Relaxed structures from a DFT study of an adlayer of AlF on W(110)

They can include metastable forms and reference structures, such as a clean host or a free molecule. Learned potentials proposed many of the starting structures, and made any amorphous part.

A slab (Al14F14W64), relaxed in rev-vdW-DF2 with the first 32 atoms held:
92
Lattice="10.9878 0 0 -3.6626 10.3594 0 0 0 22.5" pbc="T T F"
W 0 0 6
W 2.747 0 6
W 5.494 0 6
W 8.241 0 6
W -0.916 2.59 6
W 1.831 2.59 6
W 4.578 2.59 6
W 7.325 2.59 6
W -1.831 5.18 6
W 0.916 5.18 6
W 3.663 5.18 6
W 6.41 5.18 6
W -2.747 7.769 6
W 0 7.769 6
W 2.747 7.769 6
W 5.494 7.769 6
W 0.916 1.295 8.243
W 3.663 1.295 8.243
W 6.41 1.295 8.243
W 9.156 1.295 8.243
W 0 3.885 8.243
W 2.747 3.885 8.243
W 5.494 3.885 8.243
W 8.241 3.885 8.243
W -0.916 6.475 8.243
W 1.831 6.475 8.243
W 4.578 6.475 8.243
W 7.325 6.475 8.243
W -1.831 9.064 8.243
W 0.916 9.064 8.243
W 3.663 9.064 8.243
W 6.41 9.064 8.243
W 0.002 0.014 10.49
W 2.745 0.015 10.488
W -0.916 2.594 10.486
W 1.822 2.599 10.467
W 4.593 2.586 10.456
W 7.338 2.59 10.471
W 0.903 5.197 10.473
W 3.661 5.166 10.482
W 6.414 5.168 10.493
W 9.15 5.188 10.486
W -0.005 7.783 10.486
W 2.739 7.759 10.476
W 5.494 7.757 10.475
W 8.236 7.777 10.487
W 1.839 10.343 10.455
W 4.591 10.355 10.472
W 3.676 1.325 12.65
W 6.403 1.255 12.64
W 9.16 1.271 12.736
W 5.481 3.836 12.745
W 0.011 3.915 12.697
W 2.755 3.859 12.653
W 8.253 3.898 12.747
W 4.568 6.449 12.716
W -0.932 6.514 12.727
W 1.82 6.464 12.74
W 3.655 9.034 12.691
W 6.391 9.045 12.715
W -1.849 9.088 12.747
W 0.908 9.088 12.743
W 0.95 1.323 12.769
W 7.305 6.451 12.763
Al 7.319 2.425 14.658
Al -0.676 2.525 14.738
Al 5.378 0.206 14.806
Al 2.593 0.269 14.814
Al 1.339 4.856 14.825
Al 4.098 4.85 14.806
Al 5.724 7.6 14.824
Al 0.213 7.718 14.85
Al 2.954 7.674 14.818
Al 4.501 10.236 14.829
Al 7.256 10.266 14.842
Al -1.362 5.107 14.855
Al -2.523 7.671 14.85
Al 6.871 4.939 15.014
F 3.992 0.442 16.032
F 2.743 4.683 16.05
F 6.732 0.008 16.101
F 1.275 0.103 16.13
F 5.413 5.218 16.121
F 0.089 5.265 16.103
F 8.358 5.35 16.149
F 4.358 7.741 16.099
F -1.125 7.838 16.13
F 1.621 7.755 16.117
F 7.111 7.781 16.133
F 5.841 10.231 16.108
F 6.958 3.235 16.16
F -0.866 2.694 16.412

A slab (Al14F14W64), relaxed in rev-vdW-DF2 with the first 32 atoms held:
92
Lattice="10.9878 0 0 -3.6626 10.3594 0 0 0 22.5" pbc="T T F"
W 0 0 6
W 2.747 0 6
W 5.494 0 6
W 8.241 0 6
W -0.916 2.59 6
W 1.831 2.59 6
W 4.578 2.59 6
W 7.325 2.59 6
W -1.831 5.18 6
W 0.916 5.18 6
W 3.663 5.18 6
W 6.41 5.18 6
W -2.747 7.769 6
W 0 7.769 6
W 2.747 7.769 6
W 5.494 7.769 6
W 0.916 1.295 8.243
W 3.663 1.295 8.243
W 6.41 1.295 8.243
W 9.156 1.295 8.243
W 0 3.885 8.243
W 2.747 3.885 8.243
W 5.494 3.885 8.243
W 8.241 3.885 8.243
W -0.916 6.475 8.243
W 1.831 6.475 8.243
W 4.578 6.475 8.243
W 7.325 6.475 8.243
W -1.831 9.064 8.243
W 0.916 9.064 8.243
W 3.663 9.064 8.243
W 6.41 9.064 8.243
W 0 0.016 10.486
W 2.749 0.016 10.486
W 1.819 2.599 10.465
W 4.591 2.581 10.464
W 7.334 2.586 10.481
W 10.065 2.594 10.483
W 0.903 5.196 10.468
W 3.661 5.164 10.485
W 6.411 5.164 10.486
W 9.146 5.186 10.481
W -2.747 7.782 10.474
W 0.001 7.783 10.482
W 2.745 7.756 10.481
W 5.493 7.756 10.473
W 1.844 10.343 10.466
W 4.589 10.354 10.479
W 3.671 1.324 12.656
W 6.409 1.251 12.678
W 5.475 3.842 12.747
W 0.001 3.926 12.685
W 2.741 3.856 12.656
W 4.577 6.438 12.73
W -0.927 6.518 12.714
W 1.825 6.459 12.744
W 7.321 6.48 12.713
W 3.671 9.021 12.707
W -1.834 9.1 12.731
W 0.919 9.081 12.743
W 6.408 9.057 12.707
W 0.938 1.335 12.752
W 9.154 1.283 12.75
W 8.245 3.895 12.751
Al 7.171 2.549 14.727
Al -0.732 2.6 14.733
Al 2.442 0.337 14.82
Al 5.222 0.259 14.827
Al 4.008 4.821 14.822
Al 1.234 4.896 14.829
Al -1.501 5.173 14.847
Al 2.783 7.724 14.835
Al 5.53 7.738 14.811
Al -2.703 7.767 14.816
Al 0.041 7.785 14.84
Al 4.303 10.337 14.841
Al 6.716 5.151 14.86
Al 7.073 10.353 14.851
F 3.821 0.468 16.047
F 1.101 0.108 16.115
F 2.635 4.699 16.052
F 5.355 5.066 16.112
F -0.061 5.256 16.098
F 8.159 5.297 16.108
F 4.164 7.688 16.109
F -1.33 7.849 16.113
F 1.418 7.762 16.119
F 6.912 7.773 16.112
F 5.634 10.232 16.105
F 2.866 10.283 16.096
F -0.64 2.514 16.414
F 7.034 2.709 16.401

A slab (Al14F14W64), relaxed in rev-vdW-DF2 with the first 32 atoms held:
92
Lattice="10.9878 0 0 -3.6626 10.3594 0 0 0 22.5" pbc="T T F"
W 0 0 6
W 2.747 0 6
W 5.494 0 6
W 8.241 0 6
W -0.916 2.59 6
W 1.831 2.59 6
W 4.578 2.59 6
W 7.325 2.59 6
W -1.831 5.18 6
W 0.916 5.18 6
W 3.663 5.18 6
W 6.41 5.18 6
W -2.747 7.769 6
W 0 7.769 6
W 2.747 7.769 6
W 5.494 7.769 6
W 0.916 1.295 8.243
W 3.663 1.295 8.243
W 6.41 1.295 8.243
W 9.156 1.295 8.243
W 0 3.885 8.243
W 2.747 3.885 8.243
W 5.494 3.885 8.243
W 8.241 3.885 8.243
W -0.916 6.475 8.243
W 1.831 6.475 8.243
W 4.578 6.475 8.243
W 7.325 6.475 8.243
W -1.831 9.064 8.243
W 0.916 9.064 8.243
W 3.663 9.064 8.243
W 6.41 9.064 8.243
W 0.008 0.006 10.458
W 2.749 0.003 10.485
W 8.237 0.003 10.473
W 1.826 2.58 10.461
W 4.583 2.588 10.471
W 7.325 2.597 10.483
W 10.071 2.59 10.512
W -1.831 5.177 10.481
W 0.912 5.183 10.473
W 3.671 5.186 10.458
W 6.411 5.183 10.485
W -2.742 7.767 10.471
W 0 7.776 10.483
W 2.746 7.769 10.512
W 5.488 7.76 10.461
W 1.832 10.357 10.481
W 2.72 3.877 12.618
W 6.382 9.057 12.618
W 3.678 1.299 12.71
W 6.426 1.299 12.711
W 9.152 1.264 12.721
W 5.479 3.887 12.705
W 1.827 6.443 12.722
W -0.899 6.478 12.711
W 7.341 6.479 12.71
W -1.846 9.066 12.705
W 0.914 1.327 12.758
W -0.007 3.87 12.754
W 8.234 3.865 12.76
W 4.576 6.506 12.758
W 0.909 9.045 12.759
W 3.656 9.05 12.754
Al 3.699 4.96 14.657
Al 7.362 10.139 14.657
Al 2.081 2.696 14.83
Al -1.453 5.004 14.769
Al 6.556 5.097 14.752
Al 5.745 7.876 14.831
Al 2.209 10.184 14.769
Al -0.769 10.277 14.752
Al 4.875 2.445 14.858
Al 7.596 2.359 14.865
Al 0.272 7.538 14.865
Al -2.449 7.626 14.857
Al -0.589 2.293 15.052
Al 3.075 7.473 15.052
F 10.615 0.631 16.123
F 8.903 2.398 16.127
F 6.254 2.606 16.103
F 3.545 2.818 16.083
F 0.812 2.906 16.116
F 3.291 5.811 16.123
F 1.579 7.581 16.127
F -1.071 7.778 16.103
F 7.209 8.002 16.082
F 4.476 8.085 16.116
F 2.511 0.251 16.363
F -1.567 5.133 16.443
F 6.179 5.435 16.363
F 2.079 10.324 16.441

A slab (Al16F16W64), relaxed in rev-vdW-DF2 with the first 32 atoms held:
96
Lattice="10.9878 0 0 -3.6626 10.3594 0 0 0 22.5" pbc="T T F"
W 0 0 6
W 2.747 0 6
W 5.494 0 6
W 8.241 0 6
W -0.916 2.59 6
W 1.831 2.59 6
W 4.578 2.59 6
W 7.325 2.59 6
W -1.831 5.18 6
W 0.916 5.18 6
W 3.663 5.18 6
W 6.41 5.18 6
W -2.747 7.769 6
W 0 7.769 6
W 2.747 7.769 6
W 5.494 7.769 6
W 0.916 1.295 8.243
W 3.663 1.295 8.243
W 6.41 1.295 8.243
W 9.156 1.295 8.243
W 0 3.885 8.243
W 2.747 3.885 8.243
W 5.494 3.885 8.243
W 8.241 3.885 8.243
W -0.916 6.475 8.243
W 1.831 6.475 8.243
W 4.578 6.475 8.243
W 7.325 6.475 8.243
W -1.831 9.064 8.243
W 0.916 9.064 8.243
W 3.663 9.064 8.243
W 6.41 9.064 8.243
W -0.914 2.594 10.47
W 1.833 2.594 10.47
W 4.58 2.594 10.47
W 7.327 2.594 10.47
W -1.82 5.187 10.476
W 0.927 5.187 10.476
W 3.673 5.187 10.476
W 6.42 5.186 10.476
W -2.746 7.771 10.487
W 0.001 7.771 10.487
W 2.747 7.771 10.487
W 5.494 7.771 10.487
W -0.93 10.358 10.475
W 1.817 10.358 10.475
W 4.564 10.358 10.475
W 7.311 10.358 10.475
W 0.869 1.272 12.686
W 3.616 1.272 12.687
W 6.363 1.272 12.687
W 9.11 1.272 12.687
W 0.049 3.901 12.714
W 2.796 3.901 12.714
W 5.543 3.901 12.714
W 8.29 3.901 12.714
W -0.909 6.465 12.741
W 1.838 6.465 12.741
W 4.585 6.465 12.741
W 7.332 6.465 12.741
W -1.843 9.049 12.741
W 0.903 9.049 12.741
W 3.651 9.049 12.741
W 6.397 9.049 12.741
Al -0.68 2.34 14.664
Al 2.067 2.34 14.663
Al 4.813 2.34 14.664
Al 7.561 2.34 14.665
Al -2.251 7.492 14.861
Al 0.496 7.493 14.861
Al 3.243 7.491 14.862
Al 5.99 7.492 14.861
Al -3.185 10.135 14.859
Al -0.438 10.136 14.86
Al 2.309 10.134 14.86
Al 5.056 10.136 14.86
Al -1.097 4.889 14.96
Al 1.649 4.888 14.958
Al 4.397 4.889 14.959
Al 7.144 4.889 14.959
F 1.896 0.034 16.137
F 4.642 0.034 16.138
F 7.389 0.034 16.138
F 10.135 0.034 16.138
F -1.034 3.235 16.147
F 1.713 3.235 16.147
F 4.46 3.233 16.148
F 7.207 3.233 16.148
F 0.337 5.444 16.118
F 3.084 5.445 16.118
F 5.83 5.442 16.118
F 8.577 5.444 16.119
F -0.822 7.817 16.127
F 1.925 7.817 16.127
F 4.673 7.817 16.127
F 7.419 7.817 16.126

A slab (Al16F16W64), relaxed in rev-vdW-DF2 with the first 32 atoms held:
96
Lattice="10.9878 0 0 -3.6626 10.3594 0 0 0 22.5" pbc="T T F"
W 0 0 6
W 2.747 0 6
W 5.494 0 6
W 8.241 0 6
W -0.916 2.59 6
W 1.831 2.59 6
W 4.578 2.59 6
W 7.325 2.59 6
W -1.831 5.18 6
W 0.916 5.18 6
W 3.663 5.18 6
W 6.41 5.18 6
W -2.747 7.769 6
W 0 7.769 6
W 2.747 7.769 6
W 5.494 7.769 6
W 0.916 1.295 8.243
W 3.663 1.295 8.243
W 6.41 1.295 8.243
W 9.156 1.295 8.243
W 0 3.885 8.243
W 2.747 3.885 8.243
W 5.494 3.885 8.243
W 8.241 3.885 8.243
W -0.916 6.475 8.243
W 1.831 6.475 8.243
W 4.578 6.475 8.243
W 7.325 6.475 8.243
W -1.831 9.064 8.243
W 0.916 9.064 8.243
W 3.663 9.064 8.243
W 6.41 9.064 8.243
W 0.001 0.001 10.479
W 2.748 0.001 10.479
W 5.495 0.001 10.479
W 8.242 0.001 10.479
W 1.827 2.591 10.477
W 4.574 2.591 10.477
W 7.321 2.591 10.477
W 10.068 2.591 10.477
W -1.83 5.18 10.479
W 0.917 5.18 10.479
W 3.664 5.18 10.479
W 6.411 5.18 10.479
W -0.004 7.77 10.476
W 2.743 7.77 10.476
W 5.489 7.77 10.476
W 8.236 7.77 10.476
W 0.951 1.308 12.733
W 3.698 1.308 12.733
W 6.445 1.308 12.733
W 9.192 1.308 12.732
W -0.03 3.868 12.712
W 2.717 3.868 12.712
W 5.464 3.868 12.711
W 8.211 3.869 12.712
W -0.88 6.487 12.732
W 1.867 6.487 12.731
W 4.613 6.487 12.732
W 7.361 6.488 12.731
W -1.862 9.049 12.71
W 0.885 9.049 12.71
W 3.632 9.048 12.71
W 6.379 9.049 12.71
Al -1.542 4.869 14.715
Al 1.205 4.87 14.713
Al 3.952 4.868 14.714
Al 6.699 4.872 14.712
Al 2.118 10.05 14.713
Al -3.376 10.05 14.714
Al -0.629 10.051 14.713
Al 4.865 10.053 14.711
Al -0.264 2.273 14.976
Al 2.483 2.273 14.976
Al 5.231 2.273 14.976
Al 7.976 2.274 14.976
Al -2.1 7.453 14.97
Al 0.647 7.453 14.97
Al 3.394 7.453 14.971
Al 6.14 7.454 14.971
F 1.172 2.888 16.133
F 3.919 2.893 16.13
F 6.665 2.886 16.134
F 9.412 2.897 16.129
F 0.756 5.833 16.149
F 3.501 5.831 16.15
F 6.25 5.833 16.148
F -0.664 8.073 16.126
F 2.083 8.075 16.125
F 4.829 8.069 16.127
F 7.576 8.078 16.124
F -0.158 0.655 16.152
F 2.591 0.654 16.151
F 5.335 0.652 16.152
F 8.085 0.654 16.151
F -1.992 5.835 16.15

A slab (Al16F16W64), relaxed in rev-vdW-DF2 with the first 32 atoms held:
96
Lattice="10.9878 0 0 -3.6626 10.3594 0 0 0 22.5" pbc="T T F"
W 0 0 6
W 2.747 0 6
W 5.494 0 6
W 8.241 0 6
W -0.916 2.59 6
W 1.831 2.59 6
W 4.578 2.59 6
W 7.325 2.59 6
W -1.831 5.18 6
W 0.916 5.18 6
W 3.663 5.18 6
W 6.41 5.18 6
W -2.747 7.769 6
W 0 7.769 6
W 2.747 7.769 6
W 5.494 7.769 6
W 0.916 1.295 8.243
W 3.663 1.295 8.243
W 6.41 1.295 8.243
W 9.156 1.295 8.243
W 0 3.885 8.243
W 2.747 3.885 8.243
W 5.494 3.885 8.243
W 8.241 3.885 8.243
W -0.916 6.475 8.243
W 1.831 6.475 8.243
W 4.578 6.475 8.243
W 7.325 6.475 8.243
W -1.831 9.064 8.243
W 0.916 9.064 8.243
W 3.663 9.064 8.243
W 6.41 9.064 8.243
W -0.001 0.005 10.477
W 2.746 0.005 10.477
W 5.492 0.005 10.477
W 8.239 0.005 10.477
W -0.917 2.595 10.477
W 1.83 2.595 10.477
W 4.577 2.595 10.477
W 7.324 2.595 10.477
W -1.833 5.185 10.477
W 0.914 5.185 10.477
W 3.661 5.185 10.477
W 6.408 5.185 10.477
W -2.748 7.775 10.477
W -0.001 7.775 10.477
W 2.746 7.775 10.477
W 5.493 7.775 10.477
W 0.904 1.275 12.72
W 3.651 1.275 12.72
W 6.397 1.276 12.72
W 9.145 1.276 12.72
W -0.011 3.865 12.72
W 2.735 3.865 12.719
W 5.482 3.866 12.719
W 8.229 3.865 12.721
W -0.927 6.455 12.72
W 1.82 6.455 12.721
W 4.566 6.455 12.72
W 7.313 6.455 12.72
W -1.843 9.044 12.72
W 0.904 9.045 12.72
W 3.651 9.045 12.72
W 6.398 9.045 12.72
Al -0.414 2.357 14.832
Al 2.333 2.357 14.83
Al 5.079 2.358 14.83
Al 7.826 2.358 14.832
Al -1.33 4.947 14.832
Al 1.417 4.947 14.831
Al 4.164 4.948 14.83
Al 6.911 4.948 14.831
Al -2.246 7.537 14.831
Al 0.501 7.537 14.83
Al 3.248 7.538 14.83
Al 5.995 7.538 14.831
Al -3.161 10.127 14.831
Al -0.414 10.127 14.83
Al 2.333 10.128 14.83
Al 5.08 10.127 14.831
F 1.028 2.545 16.119
F 3.773 2.546 16.118
F 6.518 2.548 16.119
F 9.267 2.548 16.12
F 0.112 5.135 16.119
F 2.858 5.136 16.118
F 5.604 5.138 16.118
F 8.351 5.138 16.12
F -0.804 7.725 16.119
F 1.942 7.726 16.118
F 4.689 7.728 16.118
F 7.436 7.728 16.119
F -1.719 10.315 16.119
F 1.026 10.316 16.118
F 3.773 10.318 16.119
F 6.521 10.317 16.119

A slab (Al16F16W64), relaxed in rev-vdW-DF2 with the first 32 atoms held:
96
Lattice="10.9878 0 0 -3.6626 10.3594 0 0 0 22.5" pbc="T T F"
W 0 0 6
W 2.747 0 6
W 5.494 0 6
W 8.241 0 6
W -0.916 2.59 6
W 1.831 2.59 6
W 4.578 2.59 6
W 7.325 2.59 6
W -1.831 5.18 6
W 0.916 5.18 6
W 3.663 5.18 6
W 6.41 5.18 6
W -2.747 7.769 6
W 0 7.769 6
W 2.747 7.769 6
W 5.494 7.769 6
W 0.916 1.295 8.243
W 3.663 1.295 8.243
W 6.41 1.295 8.243
W 9.156 1.295 8.243
W 0 3.885 8.243
W 2.747 3.885 8.243
W 5.494 3.885 8.243
W 8.241 3.885 8.243
W -0.916 6.475 8.243
W 1.831 6.475 8.243
W 4.578 6.475 8.243
W 7.325 6.475 8.243
W -1.831 9.064 8.243
W 0.916 9.064 8.243
W 3.663 9.064 8.243
W 6.41 9.064 8.243
W 0.001 0.001 10.487
W 5.497 0.003 10.47
W 8.244 0.013 10.477
W -0.914 2.591 10.487
W 1.835 2.576 10.475
W 4.581 2.593 10.47
W 7.328 2.602 10.477
W -1.83 5.181 10.487
W 0.919 5.165 10.475
W 3.666 5.183 10.47
W 6.412 5.192 10.477
W -2.746 7.771 10.487
W 0.004 7.755 10.475
W 2.75 7.773 10.47
W 5.497 7.782 10.477
W -0.912 10.345 10.475
W 3.657 1.243 12.686
W 0.905 1.279 12.741
W 6.408 1.346 12.714
W 9.145 1.298 12.742
W 2.741 3.833 12.686
W -0.011 3.869 12.741
W 5.493 3.936 12.714
W 8.229 3.887 12.741
W 1.826 6.423 12.686
W -0.926 6.459 12.742
W 4.577 6.525 12.714
W 7.314 6.477 12.741
W -1.842 9.049 12.741
W 0.91 9.013 12.686
W 3.661 9.115 12.714
W 6.398 9.067 12.741
Al 5.178 0.139 14.664
Al 4.262 2.728 14.664
Al 3.347 5.318 14.664
Al 2.431 7.908 14.664
Al 2.376 0.379 14.859
Al 10.561 0.375 14.861
Al 1.46 2.969 14.859
Al 9.645 2.965 14.861
Al 0.544 5.558 14.859
Al 8.729 5.554 14.861
Al -0.371 8.148 14.859
Al 7.814 8.144 14.861
Al 7.721 0.593 14.96
Al 6.805 3.182 14.959
Al 5.89 5.773 14.96
Al 4.974 8.362 14.959
F 6.138 0.102 16.147
F -0.598 1.832 16.127
F 2.149 1.806 16.137
F 7.765 2.131 16.119
F 5.222 2.692 16.147
F -1.514 4.422 16.127
F 1.232 4.396 16.137
F 6.85 4.721 16.119
F 4.307 5.282 16.146
F -2.43 7.011 16.127
F 0.317 6.985 16.137
F 5.934 7.311 16.119
F 3.391 7.872 16.147
F -3.345 9.601 16.127
F -0.598 9.575 16.137
F 5.019 9.9 16.119
